Relaxed surfaces of Zr6ON (R32)

Miller indices refer to the conventional cell with roughly a = 5.7 Å, c = 31.4 Å. A slab's termination, or an adsorbate's site, needn't be the most stable one. Unless it was free, the lattice is the bulk crystal's, which may come from another functional.

A (0001) slab (2 N, 2 O and 12 Zr atoms), relaxed in r2SCAN with the first 8 atoms held:
16
Lattice="5.6565 0 0 -2.8282 4.8987 0 0 0 24.1388" pbc="T T F"
O 0 3.266 10.093
Zr -0.874 1.618 11.421
Zr 1.864 3.332 11.421
Zr -0.99 4.847 11.421
N 0 0 12.71
Zr 3.814 0.075 14.03
Zr 0.986 1.558 14.03
Zr 3.684 3.266 14.03
O 0 0 7.87
Zr 0.867 1.604 8.845
Zr -1.873 3.346 8.845
Zr 1.006 4.848 8.845
N 2.828 1.633 15.299
Zr 1.936 0.061 16.581
Zr 4.635 1.646 16.581
Zr 1.913 3.191 16.581
